Relaxed structures: Fm-3m Au(111) on Fm-3m HgF2(111)

7 cells of Au(111) on 4 of HgF2(111), with [3-1-2] along [10-1]; the film is strained by +1.8% and +1.8% in the plane and −2.5% along its normal. The learned potential PET-MAD placed the film on the substrate, for up to three pairs of terminations. DFT then relaxed up to 6 Å on each side of the interface, with the rest of the substrate held and the rest of the film rigid, and the same atoms of each slab alone.

The interface (Au35F56Hg28), relaxed in r2SCAN+rVV10:
119
Lattice="7.8347 0 0 -3.9174 6.7851 0 0 0 46.08" pbc="T T F"
F -0.002 2.269 6.895
F 3.915 2.269 6.895
F -1.961 5.662 6.895
F 1.956 5.662 6.895
Hg -0.002 0.006 7.653
Hg 3.915 0.006 7.653
Hg -1.961 3.399 7.653
Hg 1.956 3.399 7.653
F 1.956 1.136 8.454
F 5.873 1.136 8.454
F -0.003 4.528 8.454
F 3.915 4.528 8.454
F 3.914 0 10.093
F 7.831 0 10.093
F 1.955 3.393 10.093
F 5.872 3.393 10.093
Hg 1.958 1.13 10.863
Hg 5.876 1.13 10.863
Hg 0 4.522 10.863
Hg 3.917 4.522 10.863
F 0 2.262 11.666
F 3.917 2.262 11.666
F -1.959 5.654 11.666
F 1.959 5.654 11.666
F 1.959 1.131 13.266
F 5.876 1.131 13.266
F 0 4.523 13.266
F 3.917 4.523 13.266
Hg 0 2.262 14.065
Hg 3.917 2.262 14.065
Hg -1.959 5.654 14.065
Hg 1.959 5.654 14.065
F 0 0 14.865
F 3.917 0 14.865
F -1.959 3.393 14.865
F 1.959 3.393 14.865
F 0 2.262 16.464
F 3.917 2.262 16.464
F -1.959 5.654 16.464
F 1.959 5.654 16.464
Hg 0 0 17.264
Hg 3.917 0 17.264
Hg -1.959 3.393 17.264
Hg 1.959 3.393 17.264
F 1.959 1.131 18.063
F 5.876 1.131 18.063
F 0 4.523 18.063
F 3.917 4.523 18.063
F 0 0 19.663
F 3.917 0 19.663
F -1.959 3.393 19.663
F 1.959 3.393 19.663
Hg 1.959 1.131 20.462
Hg 5.876 1.131 20.462
Hg 0 4.523 20.462
Hg 3.917 4.523 20.462
F 0 2.262 21.262
F 3.917 2.262 21.262
F -1.959 5.654 21.262
F 1.959 5.654 21.262
F 1.955 1.124 22.883
F 5.883 1.112 22.868
F 0.027 4.524 22.857
F 3.909 4.529 22.866
Hg 3.903 2.249 23.632
Hg 0.011 2.253 23.634
Hg -1.954 5.666 23.631
Hg 1.968 5.661 23.665
F -1.959 3.393 24.344
F 1.959 3.421 24.502
F 0.025 6.769 24.504
F 3.891 6.779 24.507
F 0.003 2.256 26.022
F 3.917 2.266 26.016
F -1.959 5.664 26.019
F 1.966 5.662 26.17
Hg -1.956 3.396 26.674
Hg 3.93 0.022 26.875
Hg 1.94 3.394 26.876
Hg -3.906 6.77 26.884
F 1.962 1.137 27.598
F 5.9 1.241 27.635
F 3.999 4.444 27.625
F -0.1 4.496 27.629
Au 3.656 0.738 29.766
Au 6.528 1.842 29.848
Au 1.462 2.81 29.767
Au -0.921 4.736 29.848
Au 1.964 5.667 29.795
Au -3.15 6.648 29.764
Au 4.209 3.623 29.852
Au 7.001 0.158 32.117
Au 1.957 1.135 32.078
Au 4.742 2.091 32.104
Au -0.267 3.068 32.107
Au 2.508 4.045 32.117
Au -2.52 5.026 32.106
Au 0.286 5.989 32.117
Au 5.316 0.483 34.398
Au 0.28 1.452 34.398
Au 3.078 2.421 34.398
Au 5.876 3.391 34.398
Au 0.839 4.36 34.398
Au 3.637 5.329 34.398
Au -1.399 6.299 34.398
Au 3.642 0.804 36.703
Au 6.44 1.774 36.703
Au 1.403 2.743 36.703
Au 4.201 3.712 36.703
Au -0.835 4.682 36.703
Au 1.963 5.651 36.703
Au -3.074 6.62 36.703
Au 7 0.16 39.061
Au 1.963 1.129 39.061
Au 4.762 2.098 39.061
Au -0.275 3.067 39.061
Au 2.523 4.037 39.061
Au -2.514 5.006 39.061
Au 0.285 5.975 39.061

The strained slab of Fm-3m Au(111) alone (Au35), relaxed in r2SCAN+rVV10:
35
Lattice="7.8347 0 0 -3.9174 6.7851 0 0 0 22.4" pbc="T T F"
Au 3.653 0.822 6.585
Au 6.452 1.795 6.584
Au 1.416 2.764 6.585
Au 4.213 3.731 6.584
Au -0.825 4.702 6.584
Au 1.974 5.671 6.584
Au -3.063 6.64 6.585
Au 7.004 0.176 8.907
Au 1.968 1.145 8.907
Au 4.767 2.114 8.907
Au -0.27 3.084 8.907
Au 2.528 4.053 8.908
Au -2.509 5.022 8.907
Au 0.289 5.991 8.908
Au 5.32 0.494 11.2
Au 0.283 1.463 11.2
Au 3.082 2.432 11.2
Au -1.955 3.402 11.2
Au 0.843 4.371 11.2
Au 3.641 5.34 11.2
Au -1.395 6.309 11.2
Au 3.646 0.815 13.505
Au 6.444 1.784 13.505
Au 1.407 2.754 13.505
Au 4.205 3.723 13.505
Au -0.831 4.692 13.505
Au 1.967 5.662 13.505
Au -3.07 6.631 13.505
Au 7.004 0.17 15.863
Au 1.967 1.139 15.863
Au 4.765 2.109 15.863
Au -0.271 3.078 15.863
Au 2.527 4.047 15.863
Au -2.51 5.017 15.863
Au 0.288 5.986 15.863
